Relaxed crystal structures

Ho2IrGa3 (Cm), relaxed in r2SCAN:
{"group": "Cm", "cell": {"a": 10.312, "b": 4.253, "c": 7.03, "beta": 131.23}, "sites": [["Ho", "2a", 0, 0, 0], ["Ho", "2a", 0.0972, 0, 0.609], ["Ir", "2a", 0.3896, 0, 0.6149], ["Ga", "2a", 0.3821, 0, 0.2184], ["Ga", "2a", 0.7061, 0, 0.0062], ["Ga", "2a", 0.7166, 0, 0.4178]]}

ErIrGa (Pnma), relaxed in r2SCAN:
{"group": "Pnma", "cell": {"a": 6.736, "b": 4.269, "c": 7.701}, "sites": [["Er", "4c", 0.0244, 0.25, 0.1867], ["Ir", "4c", 0.2683, 0.25, 0.887], ["Ga", "4c", 0.1544, 0.25, 0.5673]]}

Ho2Ir3Ga9 (Cmcm), relaxed in r2SCAN:
{"group": "Cmcm", "cell": {"a": 12.967, "b": 7.499, "c": 9.43}, "sites": [["Ho", "8g", 0.1645, 0.1668, 0.25], ["Ir", "4a", 0, 0, 0], ["Ir", "8e", 0.3285, 0, 0], ["Ga", "4c", 0, 0.8705, 0.25], ["Ga", "8f", 0, 0.3338, 0.068], ["Ga", "8g", 0.1036, 0.5592, 0.25], ["Ga", "16h", 0.1668, 0.1672, 0.5791]]}

IrGa2 (Fm-3m), relaxed in r2SCAN:
{"group": "Fm-3m", "cell": {"a": 5.878}, "sites": [["Ir", "4b", 0.5, 0.5, 0.5], ["Ga", "8c", 0.25, 0.25, 0.25]]}

CeIrGa (Pnma), relaxed in r2SCAN:
{"group": "Pnma", "cell": {"a": 6.852, "b": 4.36, "c": 7.826}, "sites": [["Ce", "4c", 0.0334, 0.25, 0.1883], ["Ir", "4c", 0.2607, 0.25, 0.8901], ["Ga", "4c", 0.1474, 0.25, 0.5677]]}

ThIrGa (P-62m), relaxed in r2SCAN:
{"group": "P-62m", "cell": {"a": 7.223, "c": 4.093}, "sites": [["Th", "3f", 0.416, 0, 0], ["Ir", "1a", 0, 0, 0], ["Ir", "2d", "1/3", "2/3", 0.5], ["Ga", "3g", 0.7677, 0, 0.5]]}

Sm2Ir3Ga9 (Cmcm), relaxed in r2SCAN:
{"group": "Cmcm", "cell": {"a": 13.048, "b": 7.556, "c": 9.526}, "sites": [["Sm", "8g", 0.1645, 0.1669, 0.25], ["Ir", "4a", 0, 0, 0], ["Ir", "8e", 0.329, 0, 0], ["Ga", "4c", 0, 0.8694, 0.25], ["Ga", "8f", 0, 0.335, 0.064], ["Ga", "8g", 0.1028, 0.5598, 0.25], ["Ga", "16h", 0.1661, 0.168, 0.5771]]}

Sc3Ir4Ga8 (Fm-3m), relaxed in r2SCAN:
{"group": "Fm-3m", "cell": {"a": 12.357}, "sites": [["Sc", "24e", 0.277, 0, 0], ["Ir", "4a", 0, 0, 0], ["Ir", "4b", 0.5, 0.5, 0.5], ["Ir", "24d", 0, 0.25, 0.25], ["Ga", "32f", 0.1257, 0.1257, 0.1257], ["Ga", "32f", 0.3514, 0.3514, 0.3514]]}

LiIrGa (P63/mmc), relaxed in r2SCAN:
{"group": "P6_3/mmc", "cell": {"a": 4.038, "c": 5.433}, "sites": [["Li", "2c", "1/3", "2/3", 0.25], ["Ir", "2a", 0, 0, 0], ["Ga", "2d", "1/3", "2/3", 0.75]]}
